Relaxed structures: P63/mmc AuSn(10-10) on Pbcn CaB2O4(001)

2 cells of AuSn(10-10) on 1 of CaB2O4(001), with [1-210] along [010]; the film is strained by +4.0% and −1.3% in the plane and −1.7% along its normal. The learned potential PET-MAD placed the film on the substrate, for up to three pairs of terminations. DFT then relaxed up to 6 Å on each side of the interface, with the rest of the substrate held and the rest of the film rigid, and the same atoms of each slab alone.

The interface (16 Au, 24 B, 12 Ca, 48 O and 16 Sn atoms), relaxed in r2SCAN+rVV10:
116
Lattice="4.2764 0 0 0 11.6217 0 0 0 46.08" pbc="T T F"
B 1.548 2.208 6.948
B 3.686 3.597 6.946
O 1.143 0.951 6.974
O 2.939 2.421 6.974
O 0.8 3.383 6.976
O 3.28 4.854 6.968
Ca 3.379 0.091 7.713
Ca 1.238 5.715 7.71
O 0.584 8.207 7.907
O 2.722 9.221 7.91
B 3.49 8.093 8.214
B 1.351 9.335 8.217
O 3.035 6.958 8.713
O 0.894 10.467 8.719
O 3.296 1.006 9.785
O 1.158 4.804 9.784
B 2.865 2.239 10.007
B 0.726 3.57 10.005
O 1.483 2.417 10.147
O 3.622 3.392 10.147
Ca 3.125 5.844 10.736
Ca 0.986 11.585 10.738
O 3.606 8.224 11.433
O 1.468 9.208 11.438
B 0.714 8.051 11.537
B 2.852 9.381 11.538
O 1.151 6.813 11.697
O 3.289 10.62 11.697
O 0.988 1.002 12.836
O 3.126 4.809 12.836
B 1.423 2.235 13.037
B 3.561 3.575 13.037
O 2.809 2.413 13.169
O 0.671 3.398 13.169
Ca 3.301 0 13.792
Ca 1.163 5.811 13.792
O 0.671 8.224 14.416
O 2.809 9.209 14.416
B 3.561 8.046 14.547
B 1.423 9.386 14.547
O 3.126 6.813 14.749
O 0.988 10.62 14.749
O 3.289 1.002 15.888
O 1.151 4.809 15.888
B 2.853 2.235 16.089
B 0.715 3.575 16.089
O 1.467 2.413 16.221
O 3.605 3.398 16.221
Ca 0.975 0 16.844
Ca 3.114 5.811 16.844
O 3.605 8.224 17.468
O 1.467 9.209 17.468
B 0.715 8.046 17.599
B 2.853 9.386 17.599
O 1.151 6.813 17.801
O 3.289 10.62 17.801
O 3.103 4.786 18.919
O 0.981 0.974 18.959
B 1.408 2.217 19.125
B 3.542 3.554 19.111
O 0.652 3.376 19.186
O 2.791 2.395 19.279
Ca 3.289 0.011 19.915
Ca 1.129 5.782 19.871
O 0.626 8.254 20.45
O 2.764 9.227 20.502
B 3.522 8.063 20.591
B 1.381 9.399 20.65
O 3.099 6.822 20.767
O 0.948 10.623 20.924
O 1.198 4.637 21.856
O 3.305 0.986 22.052
B 0.736 3.485 22.296
B 2.868 2.202 22.363
O 3.629 3.351 22.509
O 1.488 2.344 22.583
Ca 3.072 5.827 22.833
Ca 0.942 11.586 22.993
O 1.058 6.772 23.452
B 0.638 8.005 23.536
O 3.518 8.209 23.51
O 1.383 9.197 23.546
B 2.758 9.332 23.682
O 3.204 10.586 23.923
Sn 3.296 5.125 26.048
Sn 3.283 10.965 26.168
Au 1.143 0.898 26.939
Au 1.147 3.716 27.162
Au 1.159 6.6 27.168
Au 1.154 9.446 27.218
Sn 3.28 2.275 28.244
Sn 3.294 8.005 28.283
Sn 1.14 5.131 29.643
Sn 1.138 11.021 29.57
Au 3.275 0.818 30.77
Au 3.279 3.67 30.776
Au 3.278 6.628 30.793
Au 3.275 9.524 30.756
Sn 1.138 2.26 31.99
Sn 1.138 8.071 31.99
Sn 3.276 5.167 33.229
Sn 3.276 10.978 33.229
Au 1.138 0.808 34.455
Au 1.138 3.713 34.455
Au 1.138 6.619 34.455
Au 1.138 9.524 34.455
Sn 3.276 2.261 35.593
Sn 3.276 8.072 35.593
Sn 1.163 5.167 36.952
Sn 1.163 10.978 36.952
Au 3.302 0.793 38.037
Au 3.302 3.726 38.04
Au 3.302 6.604 38.037
Au 3.302 9.537 38.04
Sn 1.165 2.261 39.167
Sn 1.165 8.072 39.167

The strained slab of P63/mmc AuSn(10-10) alone (16 Au and 16 Sn atoms), relaxed in r2SCAN+rVV10:
32
Lattice="4.2764 0 0 0 11.6217 0 0 0 26.88" pbc="T T F"
Sn 3.307 5.152 6.838
Sn 3.307 10.963 6.837
Au 1.168 0.803 8.008
Au 1.168 3.692 8.009
Au 1.168 6.613 8.008
Au 1.168 9.502 8.009
Sn 3.303 2.247 9.067
Sn 3.303 8.058 9.067
Sn 1.113 5.153 10.444
Sn 1.113 10.964 10.444
Au 3.247 0.816 11.598
Au 3.248 3.679 11.599
Au 3.248 6.627 11.598
Au 3.247 9.49 11.599
Sn 1.103 2.247 12.809
Sn 1.103 8.058 12.809
Sn 3.241 5.154 14.048
Sn 3.241 10.965 14.048
Au 1.103 0.795 15.274
Au 1.103 3.7 15.274
Au 1.103 6.606 15.274
Au 1.103 9.511 15.274
Sn 3.241 2.248 16.412
Sn 3.241 8.059 16.412
Sn 1.128 5.154 17.771
Sn 1.128 10.965 17.771
Au 3.267 0.78 18.856
Au 3.267 3.713 18.859
Au 3.267 6.59 18.856
Au 3.267 9.524 18.859
Sn 1.13 2.248 19.986
Sn 1.13 8.058 19.986
